Relaxed crystal structures

TlAgSe (Pnma), relaxed in PBE:
{"group": "Pnma", "cell": {"a": 8.48, "b": 4.689, "c": 7.664}, "sites": [["Tl", "4c", -0.0043, 0.25, 0.6833], ["Ag", "4c", 0.1765, 0.25, 0.0847], ["Se", "4c", 0.8173, 0.25, 0.1004]]}

Ag2BaSe2 (P-3m1), relaxed in PBE:
{"group": "P-3m1", "cell": {"a": 4.573, "c": 7.484}, "sites": [["Ba", "1a", 0, 0, 0], ["Ag", "2d", "1/3", "2/3", 0.6288], ["Se", "2d", "1/3", "2/3", 0.2568]]}

Ag2SiSe3 (Cmc21), relaxed in PBE:
{"group": "Cmc2_1", "cell": {"a": 12.354, "b": 7.327, "c": 6.751}, "sites": [["Ag", "8b", 0.1527, 0.3496, 0], ["Si", "4a", 0, 0.1587, 0.4646], ["Se", "8b", 0.1558, 0.3044, 0.3875], ["Se", "4a", 0, 0.1385, 0.8264]]}

AgGaSe2 (Pna21), relaxed in PBE:
{"group": "Pna2_1", "cell": {"a": 7.102, "b": 8.464, "c": 6.865}, "sites": [["Ag", "4a", 0.0926, 0.6236, 0], ["Ga", "4a", 0.07, 0.1265, -0.0072], ["Se", "4a", 0.0617, 0.1145, 0.3524], ["Se", "4a", 0.0979, 0.6351, 0.3862]]}

AgInSe2 (Pna21), relaxed in PBE:
{"group": "Pna2_1", "cell": {"a": 7.468, "b": 8.719, "c": 7.121}, "sites": [["Ag", "4a", 0.0913, 0.6237, 0], ["In", "4a", 0.0766, 0.126, -0.0047], ["Se", "4a", 0.0747, 0.126, 0.3678], ["Se", "4a", 0.0877, 0.6242, 0.3753]]}

AgBiSe2 (R-3m), relaxed in PBE:
{"group": "R-3m", "cell": {"a": 4.199, "c": 19.852}, "sites": [["Ag", "3a", 0, 0, 0], ["Bi", "3b", 0, 0, 0.5], ["Se", "6c", 0, 0, 0.2544]]}

Ag3NbSe4 (P-43m), relaxed in PBE:
{"group": "P-43m", "cell": {"a": 6.252}, "sites": [["Nb", "1a", 0, 0, 0], ["Ag", "3d", 0.5, 0, 0], ["Se", "4e", 0.23, 0.23, 0.23]]}

Ag3VSe4 (P-43m), relaxed in PBE:
{"group": "P-43m", "cell": {"a": 6.211}, "sites": [["V", "1a", 0, 0, 0], ["Ag", "3d", 0.5, 0, 0], ["Se", "4e", 0.2228, 0.2228, 0.2228]]}

RbAgSe (P63/mmc), relaxed in PBE:
{"group": "P6_3/mmc", "cell": {"a": 4.592, "c": 10.182}, "sites": [["Rb", "2a", 0, 0, 0], ["Ag", "2c", "1/3", "2/3", 0.25], ["Se", "2d", "1/3", "2/3", 0.75]]}
